Relaxed structures from a DFT study of these cases:
- the reaction O-H* + HfCl4 → O-HfCl3* + HCl at a full inhibitor layer of aniline (bound by aniline + OH* → C6H6N* + H2O; 4.5 per nm²), less one molecule per cell, on amorphous Al2O3 with 7.2 OH per nm²
- HfCl4 adsorbed on a full inhibitor layer of aniline (bound by aniline + OH* → C6H6N* + H2O; 4.5 per nm²), less one molecule per cell, on amorphous Al2O3 with 7.2 OH per nm²
- the reaction [C6H5N]H* + HfCl4 → [C6H5N]HfCl3* + HCl at a full inhibitor layer of aniline (bound by aniline + OH* → C6H6N* + H2O; 4.5 per nm²), less one molecule per cell, on amorphous Al2O3 with 7.2 OH per nm²
- the reaction [C6H6N]* + HfCl4 → Cl* + [C6H6N]HfCl3 at a full inhibitor layer of aniline (bound by aniline + OH* → C6H6N* + H2O; 4.5 per nm²) on amorphous Al2O3 with 7.2 OH per nm²
- HfCl4 adsorbed on a full inhibitor layer of aniline (bound by aniline + OH* → C6H6N* + H2O; 4.5 per nm²) on amorphous Al2O3 with 7.2 OH per nm²
- the reaction O-H* + HfCl4 → O-HfCl3* + HCl at a full inhibitor layer of aniline (bound by aniline + OH* → C6H6N* + H2O; 4.5 per nm²) on amorphous Al2O3 with 7.2 OH per nm²

They can include metastable forms and reference structures, such as a clean host or a free molecule. Learned potentials proposed many of the starting structures, and made any amorphous part.

A slab (Al36C30Cl4H39HfN5O56), relaxed in r2SCAN+rVV10 with the first 52 atoms held:
171
Lattice="10.3634 0 0 -0.0736 10.699 0 0 0 32.5" pbc="T T F"
H 0.559 4.656 6
H 9.607 0.713 6.199
H 5.632 10.403 6.731
O 0.467 5.129 6.829
O 9.748 10.666 6.761
H 9.216 6.821 7.071
O 5.081 10.394 7.52
H 5.85 3.325 7.611
H 1.074 0.032 7.696
O 8.667 6.339 7.703
O 9.895 2.857 7.856
O 7.309 9.059 7.923
O 7.394 1.112 8.008
O 5.21 2.731 8.013
O 2.407 3.369 8.13
Al 9.449 4.684 8.081
Al 1.776 5.05 8.104
O 2.843 6.349 8.106
Al 8.641 10.293 8.097
O 1.708 0.529 8.281
Al 1.059 2.227 8.485
Al 5.694 1.061 8.626
O 7.882 4.029 8.639
O 9.609 8.793 8.656
Al 8.473 2.212 8.85
Al 5.698 9.097 8.78
Al 8.071 7.672 8.858
O 3.776 9.044 9.201
Al 3.864 3.176 9.336
O 0.419 4.942 9.326
O 9.387 0.712 9.424
Al 3.141 7.388 9.432
O 4.031 1.361 9.509
O 6.329 7.542 9.528
Al 2.936 10.63 9.5
O 5.972 10.427 9.972
Al 6.879 4.149 10.114
O 0.801 2.328 10.245
O 5.134 4.168 10.174
Al 10.305 8.272 10.16
O 1.593 7.613 10.329
O 9.011 7.104 10.36
O 7.605 2.534 10.503
O 2.728 4.054 10.619
Al 0.226 0.58 10.739
O 4.096 6.629 10.674
Al 0.954 4.024 10.781
O 1.936 10.629 10.955
O 7.274 5.504 11.122
Al 5.875 6.843 11.183
O 9.971 9.604 11.252
Al 4.009 4.947 11.604
Al 5.867 10.111 11.639
Al 8.896 5.932 11.711
O 10.071 4.551 11.956
Al 7.997 1.804 12.089
Al 1.991 7.284 12.082
O 9.721 1.314 12.206
O 6.365 8.457 12.216
O 4.38 10.553 12.51
O 6.873 0.528 12.593
O 2.491 5.662 12.566
O 5.243 5.954 12.613
O 0.282 7.424 12.661
Al 2.54 10.396 12.685
O 4.47 3.582 12.785
Al 10.095 9.123 12.903
O 7.573 3.112 13.148
O 2.741 8.545 13.07
O 2.314 1.419 13.329
O 8.633 5.923 13.516
O 0.869 10.241 13.532
Al 0.355 1.223 13.726
Al 3.511 2.539 13.81
Al 5.989 3.374 13.75
Al 9.733 4.344 13.825
Al 7.091 8.552 13.902
Al 5.4 0.233 14.032
O 8.838 8.575 13.974
Al 2.279 5.406 14.297
Al 5.158 6.176 14.31
O 0.265 2.889 14.363
O 5.088 1.918 14.495
O 0.58 5.517 14.54
Al 9.963 7.033 14.474
H 1.648 3.359 14.84
O 2.611 3.732 14.796
O 6.506 7.169 14.792
O 6.026 4.726 14.911
O 3.515 6.579 14.867
O 3.988 9.911 14.923
O 6.67 10.035 14.852
O 9.388 0.89 14.968
Al 2.874 8.335 14.952
Al 7.648 5.6 15.092
O 1.02 8.046 15.161
O 8.657 4.125 15.308
Al 8.1 0.053 15.824
Al 9.312 2.544 15.819
H 4.089 9.917 15.895
H 2.025 1.508 16.079
H 6.776 2.141 16.072
N 8.867 6.719 16.081
H 0.931 8.128 16.122
H 8.477 7.638 16.32
N 7.547 1.731 16.595
N 2.961 8.581 16.852
H 1.039 6.288 17.045
H 4.614 6.458 17.026
N 8.743 9.594 17.031
H 9.755 9.665 17.085
H 4.045 0.646 17.187
C 2.062 1.46 17.163
H 2.478 9.426 17.155
C 9.274 6.134 17.339
N 10.297 2.639 17.35
H 5.41 3.007 17.585
H 6.165 9.289 17.576
C 0.241 5.998 17.715
C 3.193 0.947 17.788
C 1.005 2.004 17.921
H 7.229 5.833 17.935
C 7.231 1.929 17.979
C 4.128 6.73 17.953
C 3.252 7.828 17.98
H 9.777 3.129 18.072
C 8.274 5.703 18.211
C 8.21 9.187 18.254
C 6.078 2.62 18.351
C 6.824 9.095 18.421
H 8.968 0.901 18.712
C 8.07 1.435 18.98
H 5.134 5.205 19.047
C 0.568 5.455 18.953
C 4.426 6.022 19.107
C 3.288 0.86 19.171
H 1.61 5.347 19.227
C 2.696 8.169 19.23
H 10.114 8.932 19.223
C 1.115 1.901 19.327
C 9.035 8.887 19.345
H 2.031 9.025 19.287
C 8.593 5.152 19.441
H 4.175 0.451 19.636
C 5.755 2.778 19.695
C 6.283 8.769 19.655
C 9.928 5.035 19.815
H 5.208 8.721 19.766
C 2.223 1.333 19.932
H 0.305 2.288 19.935
H 4.83 3.274 19.962
H 7.802 4.808 20.095
C 7.745 1.601 20.317
C 3.868 6.369 20.333
C 3.002 7.458 20.379
C 8.488 8.54 20.57
C 6.584 2.271 20.686
C 7.107 8.492 20.739
H 10.197 4.581 20.762
H 2.262 1.273 21.015
H 8.4 1.18 21.071
H 4.117 5.816 21.231
H 2.556 7.761 21.319
H 9.149 8.309 21.398
H 6.321 2.384 21.731
H 6.677 8.23 21.697
Cl 7.392 5.38 22.933
Cl 10.155 2.799 23.064
Cl 0.635 6.477 23.264
Hf 9.452 4.863 23.815
Cl 9.266 4.784 26.105

A slab (Al36C30Cl4H39HfN5O56), relaxed in r2SCAN+rVV10 with the first 52 atoms held:
171
Lattice="10.3634 0 0 -0.0736 10.699 0 0 0 32.5" pbc="T T F"
H 0.559 4.656 6
H 9.607 0.713 6.199
H 5.632 10.403 6.731
O 0.467 5.129 6.829
O 9.748 10.666 6.761
H 9.216 6.821 7.071
O 5.081 10.394 7.52
H 5.85 3.325 7.611
H 1.074 0.032 7.696
O 8.667 6.339 7.703
O 9.895 2.857 7.856
O 7.309 9.059 7.923
O 7.394 1.112 8.008
O 5.21 2.731 8.013
O 2.407 3.369 8.13
Al 9.449 4.684 8.081
Al 1.776 5.05 8.104
O 2.843 6.349 8.106
Al 8.641 10.293 8.097
O 1.708 0.529 8.281
Al 1.059 2.227 8.485
Al 5.694 1.061 8.626
O 7.882 4.029 8.639
O 9.609 8.793 8.656
Al 8.473 2.212 8.85
Al 5.698 9.097 8.78
Al 8.071 7.672 8.858
O 3.776 9.044 9.201
Al 3.864 3.176 9.336
O 0.419 4.942 9.326
O 9.387 0.712 9.424
Al 3.141 7.388 9.432
O 4.031 1.361 9.509
O 6.329 7.542 9.528
Al 2.936 10.63 9.5
O 5.972 10.427 9.972
Al 6.879 4.149 10.114
O 0.801 2.328 10.245
O 5.134 4.168 10.174
Al 10.305 8.272 10.16
O 1.593 7.613 10.329
O 9.011 7.104 10.36
O 7.605 2.534 10.503
O 2.728 4.054 10.619
Al 0.226 0.58 10.739
O 4.096 6.629 10.674
Al 0.954 4.024 10.781
O 1.936 10.629 10.955
O 7.274 5.504 11.122
Al 5.875 6.843 11.183
O 9.971 9.604 11.252
Al 4.009 4.947 11.604
Al 5.868 10.112 11.64
Al 8.895 5.932 11.712
O 10.07 4.551 11.956
Al 7.999 1.806 12.09
Al 1.992 7.285 12.082
O 9.722 1.315 12.205
O 6.367 8.458 12.215
O 4.379 10.554 12.51
O 6.872 0.532 12.593
O 2.49 5.662 12.562
O 5.243 5.955 12.612
O 0.283 7.427 12.664
Al 2.539 10.396 12.685
O 4.474 3.582 12.782
Al 10.094 9.125 12.903
O 2.74 8.546 13.07
O 7.578 3.114 13.15
O 2.313 1.42 13.326
O 8.632 5.923 13.518
O 0.869 10.241 13.532
Al 0.356 1.224 13.726
Al 5.992 3.374 13.749
Al 3.512 2.539 13.806
Al 9.73 4.344 13.825
Al 7.092 8.55 13.903
Al 5.399 0.233 14.032
O 8.838 8.576 13.974
Al 2.279 5.407 14.292
Al 5.159 6.174 14.31
O 0.265 2.89 14.366
O 5.087 1.918 14.492
O 0.58 5.517 14.537
Al 9.966 7.035 14.474
H 1.645 3.361 14.831
O 2.61 3.733 14.787
O 6.508 7.167 14.792
O 6.669 10.034 14.85
O 6.028 4.726 14.91
O 3.516 6.577 14.86
O 3.989 9.907 14.923
O 9.383 0.893 14.962
Al 2.876 8.334 14.953
Al 7.65 5.601 15.097
O 1.024 8.044 15.167
O 8.659 4.127 15.313
Al 8.097 0.055 15.82
Al 9.311 2.544 15.82
H 4.088 9.916 15.894
H 2.02 1.558 16.052
H 6.771 2.138 16.053
N 8.871 6.721 16.087
H 0.946 8.097 16.131
H 8.477 7.638 16.325
N 7.538 1.732 16.586
N 2.971 8.56 16.857
H 1.046 6.211 17.011
H 4.707 6.506 16.973
N 8.746 9.604 17.03
H 4.052 0.678 17.118
C 2.059 1.462 17.132
H 9.756 9.679 17.087
H 2.476 9.39 17.181
C 9.283 6.14 17.347
N 10.289 2.618 17.358
H 5.382 3.001 17.532
H 6.166 9.281 17.559
C 3.195 0.934 17.732
C 0.251 5.954 17.698
C 0.998 1.968 17.91
C 4.202 6.724 17.905
C 7.202 1.937 17.964
H 7.242 5.942 17.993
C 3.286 7.786 17.964
H 9.765 3.084 18.092
C 8.284 5.761 18.247
C 6.039 2.622 18.312
C 8.207 9.205 18.252
C 6.82 9.102 18.41
H 8.932 0.922 18.732
H 5.261 5.199 18.95
C 0.581 5.4 18.931
C 8.029 1.457 18.982
C 4.526 5.989 19.034
C 3.289 0.784 19.11
H 1.623 5.245 19.183
C 2.717 8.066 19.223
H 10.105 8.99 19.241
C 1.111 1.81 19.31
H 2.019 8.892 19.307
C 9.027 8.929 19.354
C 8.606 5.209 19.475
H 4.179 0.365 19.559
C 5.691 2.787 19.649
C 6.274 8.777 19.642
H 5.198 8.715 19.745
C 9.944 5.028 19.815
C 2.221 1.217 19.889
H 0.302 2.173 19.936
H 4.758 3.279 19.896
H 7.818 4.913 20.158
C 7.684 1.637 20.313
C 3.956 6.276 20.269
C 3.05 7.329 20.35
C 8.473 8.587 20.577
C 6.511 2.299 20.657
C 7.092 8.518 20.735
H 10.203 4.557 20.756
H 2.259 1.104 20.967
H 8.332 1.232 21.082
H 4.226 5.704 21.148
H 2.591 7.581 21.299
H 9.129 8.373 21.413
H 6.233 2.421 21.697
H 6.657 8.254 21.69
Cl 2.125 3.863 22.466
Cl 8.796 3.921 23.241
Cl 0.46 7.098 23.491
Hf 0.489 4.814 23.775
Cl 0.958 4.358 25.979

A slab (Al36C30Cl4H39HfN5O56), relaxed in r2SCAN+rVV10 with the first 52 atoms held:
171
Lattice="10.3634 0 0 -0.0736 10.699 0 0 0 32.5" pbc="T T F"
H 0.559 4.656 6
H 9.607 0.713 6.199
H 5.632 10.403 6.731
O 0.467 5.129 6.829
O 9.748 10.666 6.761
H 9.216 6.821 7.071
O 5.081 10.394 7.52
H 5.85 3.325 7.611
H 1.074 0.032 7.696
O 8.667 6.339 7.703
O 9.895 2.857 7.856
O 7.309 9.059 7.923
O 7.394 1.112 8.008
O 5.21 2.731 8.013
O 2.407 3.369 8.13
Al 9.449 4.684 8.081
Al 1.776 5.05 8.104
O 2.843 6.349 8.106
Al 8.641 10.293 8.097
O 1.708 0.529 8.281
Al 1.059 2.227 8.485
Al 5.694 1.061 8.626
O 7.882 4.029 8.639
O 9.609 8.793 8.656
Al 8.473 2.212 8.85
Al 5.698 9.097 8.78
Al 8.071 7.672 8.858
O 3.776 9.044 9.201
Al 3.864 3.176 9.336
O 0.419 4.942 9.326
O 9.387 0.712 9.424
Al 3.141 7.388 9.432
O 4.031 1.361 9.509
O 6.329 7.542 9.528
Al 2.936 10.63 9.5
O 5.972 10.427 9.972
Al 6.879 4.149 10.114
O 0.801 2.328 10.245
O 5.134 4.168 10.174
Al 10.305 8.272 10.16
O 1.593 7.613 10.329
O 9.011 7.104 10.36
O 7.605 2.534 10.503
O 2.728 4.054 10.619
Al 0.226 0.58 10.739
O 4.096 6.629 10.674
Al 0.954 4.024 10.781
O 1.936 10.629 10.955
O 7.274 5.504 11.122
Al 5.875 6.843 11.183
O 9.971 9.604 11.252
Al 4.009 4.947 11.604
Al 5.866 10.11 11.639
Al 8.894 5.932 11.712
O 10.07 4.552 11.955
Al 7.997 1.805 12.09
Al 1.993 7.285 12.082
O 9.72 1.313 12.206
O 6.368 8.46 12.217
O 4.379 10.56 12.505
O 6.87 0.529 12.594
O 2.493 5.663 12.565
O 5.243 5.956 12.613
O 0.285 7.427 12.664
Al 2.541 10.399 12.683
O 4.471 3.584 12.785
Al 10.097 9.125 12.904
O 7.571 3.112 13.148
O 2.742 8.547 13.067
O 2.313 1.422 13.327
O 8.634 5.925 13.516
O 0.872 10.242 13.532
Al 0.357 1.224 13.726
Al 3.513 2.54 13.811
Al 5.989 3.376 13.753
Al 9.735 4.347 13.825
Al 7.095 8.555 13.906
Al 5.411 0.237 14.026
O 8.842 8.576 13.976
Al 2.281 5.411 14.297
Al 5.16 6.179 14.311
O 0.263 2.891 14.36
O 5.089 1.919 14.493
O 0.581 5.518 14.538
Al 9.966 7.035 14.476
H 1.655 3.365 14.849
O 2.615 3.737 14.795
O 6.509 7.171 14.793
O 6.026 4.729 14.912
O 3.518 6.582 14.867
Al 2.88 8.34 14.948
O 4.008 9.9 14.912
O 6.679 10.041 14.854
O 9.391 0.891 14.967
Al 7.65 5.601 15.095
O 1.028 8.042 15.167
O 8.657 4.126 15.306
Al 8.104 0.057 15.831
Al 9.318 2.547 15.815
H 4.114 9.898 15.884
H 1.998 1.497 16.023
H 6.78 2.146 16.089
N 8.868 6.717 16.086
H 0.947 8.108 16.13
H 8.472 7.632 16.325
N 7.557 1.734 16.604
N 2.971 8.602 16.85
H 1.041 6.22 17.021
H 4.647 6.506 17.034
N 8.748 9.602 17.039
H 4.061 0.672 17.08
C 2.073 1.474 17.107
H 2.484 9.447 17.148
H 9.76 9.663 17.089
N 10.312 2.648 17.34
C 9.277 6.136 17.347
H 5.439 3.023 17.609
H 6.167 9.321 17.595
C 3.226 0.977 17.703
C 0.244 5.969 17.71
C 1.038 2.027 17.888
C 7.26 1.942 17.992
H 7.234 5.906 17.977
C 4.139 6.759 17.956
C 3.252 7.848 17.979
H 9.8 3.134 18.071
C 8.278 5.751 18.243
C 8.216 9.188 18.26
C 6.117 2.644 18.371
C 6.829 9.102 18.431
H 8.998 0.905 18.713
C 8.109 1.452 18.987
H 5.144 5.231 19.046
C 0.571 5.45 18.958
C 3.366 0.912 19.082
C 4.425 6.039 19.105
H 1.614 5.319 19.218
C 2.67 8.17 19.221
H 10.122 8.915 19.221
C 1.196 1.952 19.291
C 9.043 8.87 19.344
H 1.993 9.017 19.28
H 4.269 0.516 19.526
C 8.6 5.237 19.488
C 5.816 2.826 19.716
C 6.292 8.746 19.659
H 5.217 8.703 19.774
C 2.327 1.402 19.868
H 0.407 2.353 19.917
C 9.936 5.093 19.853
H 4.897 3.33 19.99
H 7.809 4.95 20.17
C 7.808 1.645 20.326
C 3.834 6.358 20.322
C 2.951 7.433 20.36
C 8.499 8.488 20.559
C 6.66 2.333 20.702
C 7.12 8.432 20.73
H 10.195 4.696 20.827
H 2.406 1.369 20.949
H 8.473 1.232 21.077
H 4.061 5.793 21.218
H 2.439 7.681 21.284
H 9.161 8.228 21.377
H 6.418 2.47 21.749
H 6.693 8.138 21.682
Cl 4.661 10.503 22.374
Cl 0.96 9.847 22.612
Hf 2.999 9.574 23.656
Cl 3.44 7.351 24.085
Cl 3.007 0.001 25.661

A slab (Al36C30H39N5O56), relaxed in r2SCAN+rVV10 with the first 52 atoms held:
166
Lattice="10.3634 0 0 -0.0736 10.699 0 0 0 30" pbc="T T F"
H 0.559 4.656 6
H 9.607 0.713 6.199
H 5.632 10.403 6.731
O 0.467 5.129 6.829
O 9.748 10.666 6.761
H 9.216 6.821 7.071
O 5.081 10.394 7.52
H 5.85 3.325 7.611
H 1.074 0.032 7.696
O 8.667 6.339 7.703
O 9.895 2.857 7.856
O 7.309 9.059 7.923
O 7.394 1.112 8.008
O 5.21 2.731 8.013
O 2.407 3.369 8.13
Al 9.449 4.684 8.081
Al 1.776 5.05 8.104
O 2.843 6.349 8.106
Al 8.641 10.293 8.097
O 1.708 0.529 8.281
Al 1.059 2.227 8.485
Al 5.694 1.061 8.626
O 7.882 4.029 8.639
O 9.609 8.793 8.656
Al 8.473 2.212 8.85
Al 5.698 9.097 8.78
Al 8.071 7.672 8.858
O 3.776 9.044 9.201
Al 3.864 3.176 9.336
O 0.419 4.942 9.326
O 9.387 0.712 9.424
Al 3.141 7.388 9.432
O 4.031 1.361 9.509
O 6.329 7.542 9.528
Al 2.936 10.63 9.5
O 5.972 10.427 9.972
Al 6.879 4.149 10.114
O 0.801 2.328 10.245
O 5.134 4.168 10.174
Al 10.305 8.272 10.16
O 1.593 7.613 10.329
O 9.011 7.104 10.36
O 7.605 2.534 10.503
O 2.728 4.054 10.619
Al 0.226 0.58 10.739
O 4.096 6.629 10.674
Al 0.954 4.024 10.781
O 1.936 10.629 10.955
O 7.274 5.504 11.122
Al 5.875 6.843 11.183
O 9.971 9.604 11.252
Al 4.009 4.947 11.604
Al 5.866 10.111 11.639
Al 8.894 5.932 11.712
O 10.071 4.552 11.955
Al 7.997 1.805 12.09
Al 1.993 7.285 12.082
O 9.721 1.314 12.206
O 6.367 8.459 12.216
O 4.379 10.557 12.507
O 6.871 0.53 12.594
O 2.492 5.663 12.565
O 5.243 5.956 12.613
O 0.285 7.428 12.664
Al 2.541 10.398 12.683
O 4.47 3.584 12.784
Al 10.097 9.125 12.904
O 7.571 3.112 13.149
O 2.743 8.547 13.068
O 2.313 1.421 13.327
O 8.634 5.926 13.517
O 0.872 10.242 13.531
Al 0.358 1.225 13.726
Al 3.512 2.54 13.81
Al 5.989 3.376 13.752
Al 9.735 4.348 13.826
Al 7.094 8.554 13.904
Al 5.406 0.236 14.028
O 8.84 8.577 13.975
Al 2.281 5.409 14.296
Al 5.16 6.178 14.31
O 0.265 2.892 14.361
O 5.088 1.919 14.493
O 0.582 5.519 14.539
Al 9.966 7.036 14.476
H 1.651 3.363 14.845
O 2.613 3.735 14.795
O 6.509 7.17 14.792
O 6.027 4.728 14.911
O 3.518 6.581 14.865
O 3.999 9.906 14.919
O 6.675 10.039 14.851
O 9.393 0.892 14.967
Al 2.878 8.338 14.951
Al 7.65 5.601 15.095
O 1.026 8.045 15.167
O 8.658 4.127 15.306
Al 8.103 0.056 15.824
Al 9.316 2.548 15.816
H 4.104 9.908 15.89
H 2.011 1.508 16.066
H 6.778 2.142 16.064
N 8.867 6.718 16.086
H 0.949 8.104 16.131
H 8.473 7.636 16.321
N 7.55 1.734 16.589
N 2.967 8.586 16.854
H 1.042 6.235 17.027
H 4.633 6.473 17.017
N 8.752 9.602 17.029
H 9.764 9.667 17.071
H 4.039 0.645 17.162
C 2.06 1.469 17.151
H 2.48 9.427 17.159
N 10.302 2.658 17.346
C 9.278 6.145 17.35
H 5.407 3.006 17.565
H 6.178 9.28 17.6
C 0.245 5.985 17.715
C 3.193 0.954 17.768
C 1.012 2.024 17.914
C 4.148 6.74 17.947
C 7.233 1.941 17.972
H 7.235 5.91 17.979
C 3.267 7.833 17.98
H 9.785 3.153 18.067
C 8.279 5.761 18.247
C 6.077 2.631 18.336
C 8.231 9.203 18.26
C 6.847 9.099 18.44
H 8.974 0.927 18.714
C 8.074 1.461 18.977
H 5.16 5.211 19.03
C 0.573 5.476 18.967
C 3.299 0.874 19.15
C 4.45 6.026 19.096
H 1.616 5.354 19.231
C 2.714 8.167 19.233
H 10.145 8.982 19.213
C 1.135 1.932 19.319
C 9.069 8.924 19.346
H 2.048 9.022 19.295
C 8.602 5.253 19.495
H 4.188 0.463 19.61
C 5.753 2.802 19.677
C 6.322 8.771 19.68
H 5.248 8.709 19.8
C 2.245 1.36 19.917
H 0.334 2.333 19.93
H 4.826 3.296 19.939
C 9.938 5.118 19.862
H 7.81 4.966 20.177
C 7.751 1.644 20.312
C 3.89 6.363 20.323
C 3.022 7.45 20.377
C 8.537 8.579 20.578
C 6.587 2.312 20.673
H 10.197 4.726 20.839
C 7.159 8.51 20.758
H 2.294 1.306 21
H 8.409 1.237 21.071
H 4.141 5.805 21.217
H 2.573 7.743 21.32
H 9.208 8.36 21.401
H 6.325 2.438 21.717
H 6.741 8.244 21.721

A slab (Al36C24ClH33N4O56), relaxed in r2SCAN+rVV10 with the first 52 atoms held:
154
Lattice="10.3634 0 0 -0.0736 10.699 0 0 0 32.5" pbc="T T F"
H 0.559 4.656 6
H 9.607 0.713 6.199
H 5.632 10.403 6.731
O 0.467 5.129 6.829
O 9.748 10.666 6.761
H 9.216 6.821 7.071
O 5.081 10.394 7.52
H 5.85 3.325 7.611
H 1.074 0.032 7.696
O 8.667 6.339 7.703
O 9.895 2.857 7.856
O 7.309 9.059 7.923
O 7.394 1.112 8.008
O 5.21 2.731 8.013
O 2.407 3.369 8.13
Al 9.449 4.684 8.081
Al 1.776 5.05 8.104
O 2.843 6.349 8.106
Al 8.641 10.293 8.097
O 1.708 0.529 8.281
Al 1.059 2.227 8.485
Al 5.694 1.061 8.626
O 7.882 4.029 8.639
O 9.609 8.793 8.656
Al 8.473 2.212 8.85
Al 5.698 9.097 8.78
Al 8.071 7.672 8.858
O 3.776 9.044 9.201
Al 3.864 3.176 9.336
O 0.419 4.942 9.326
O 9.387 0.712 9.424
Al 3.141 7.388 9.432
O 4.031 1.361 9.509
O 6.329 7.542 9.528
Al 2.936 10.63 9.5
O 5.972 10.427 9.972
Al 6.879 4.149 10.114
O 0.801 2.328 10.245
O 5.134 4.168 10.174
Al 10.305 8.272 10.16
O 1.593 7.613 10.329
O 9.011 7.104 10.36
O 7.605 2.534 10.503
O 2.728 4.054 10.619
Al 0.226 0.58 10.739
O 4.096 6.629 10.674
Al 0.954 4.024 10.781
O 1.936 10.629 10.955
O 7.274 5.504 11.122
Al 5.875 6.843 11.183
O 9.971 9.604 11.252
Al 4.009 4.947 11.604
Al 5.899 10.095 11.638
Al 8.887 5.957 11.702
Al 8.05 1.697 12.044
O 10.101 4.637 11.96
Al 1.994 7.304 12.099
O 9.77 1.311 12.174
O 6.328 8.407 12.177
O 7.108 0.329 12.491
O 4.422 10.573 12.502
O 2.481 5.657 12.581
O 5.243 5.931 12.602
O 0.316 7.523 12.749
Al 2.545 10.411 12.729
O 4.45 3.572 12.792
Al 10.058 9.215 12.915
O 2.795 8.532 13.076
O 2.238 1.525 13.163
O 7.53 2.797 13.395
O 8.667 6.023 13.498
O 0.887 10.264 13.55
Al 0.403 1.258 13.748
Al 3.419 2.561 13.797
Al 5.907 3.334 13.815
Al 7.049 8.584 13.829
Al 9.849 4.536 13.853
O 8.795 8.67 13.995
Al 5.122 0.183 14.149
O 10.338 2.913 14.195
Al 2.311 5.45 14.319
Al 5.146 6.191 14.291
O 4.972 1.901 14.512
Al 9.995 7.168 14.526
O 0.635 5.636 14.619
O 9.198 0.829 14.744
O 6.498 7.194 14.743
O 6.436 9.988 14.817
O 3.453 10.234 14.776
Al 8.638 2.545 14.937
O 2.753 3.821 14.892
O 6.031 4.745 14.883
O 3.526 6.618 14.861
Al 2.874 8.395 14.978
Al 7.638 5.716 15.066
O 8.638 4.274 15.261
O 1.048 8.144 15.29
H 3.028 0.127 15.423
H 2.2 3.364 15.57
Al 7.954 0.029 15.676
H 6.366 1.987 16.092
N 8.852 6.829 16.082
H 0.949 8.214 16.249
Cl 1.812 1.334 16.305
N 7.348 1.787 16.262
H 8.449 7.746 16.305
N 3.341 8.598 16.784
H 0.991 6.157 16.996
H 4.575 6.193 17.011
N 8.651 9.733 16.974
H 9.655 9.889 16.968
H 3.115 9.538 17.098
H 9.751 1.971 17.449
C 9.237 6.273 17.364
C 7.6 2.028 17.658
C 0.192 6.005 17.709
H 6.13 9.266 17.692
C 4.129 6.566 17.923
C 3.453 7.799 17.914
H 7.197 6.272 18.049
C 8.908 2.056 18.132
H 5.516 2.118 18.177
C 8.229 6.039 18.301
C 8.21 9.408 18.255
C 6.537 2.146 18.549
C 6.85 9.191 18.505
C 0.501 5.533 18.981
H 4.842 4.905 19.064
C 4.287 5.838 19.096
C 2.925 8.24 19.146
H 10.176 9.419 19.126
H 1.537 5.341 19.234
H 2.398 9.19 19.172
C 9.117 9.262 19.312
C 9.145 2.143 19.495
C 8.538 5.582 19.57
C 6.418 8.845 19.778
H 10.167 2.146 19.853
C 6.783 2.248 19.912
C 9.862 5.334 19.917
H 5.364 8.668 19.947
H 7.742 5.425 20.287
C 3.772 6.299 20.303
C 3.083 7.509 20.311
C 8.086 2.229 20.391
H 5.949 2.32 20.6
C 8.678 8.912 20.578
C 7.324 8.703 20.822
H 10.107 4.976 20.91
H 3.905 5.731 21.215
H 2.665 7.89 21.236
H 9.401 8.794 21.377
H 8.276 2.285 21.456
H 6.98 8.421 21.81

A molecule (C6Cl3H6HfN), relaxed in r2SCAN+rVV10:
17
C6Cl3H6HfN
N -0.228 -0.44 -1.508
C 0.096 0.234 -0.324
C 0.663 1.511 -0.357
C 0.981 2.168 0.822
C 0.74 1.569 2.052
C 0.176 0.298 2.09
C -0.145 -0.366 0.917
H 0.003 0.119 -2.324
H 0.854 1.985 -1.314
H 1.42 3.157 0.777
H 0.989 2.084 2.971
H -0.018 -0.182 3.041
H -0.585 -1.358 0.968
Hf -1.032 -2.237 -1.871
Cl 0.345 -3.84 -0.92
Cl -1.15 -2.393 -4.177
Cl -3.109 -2.308 -0.845
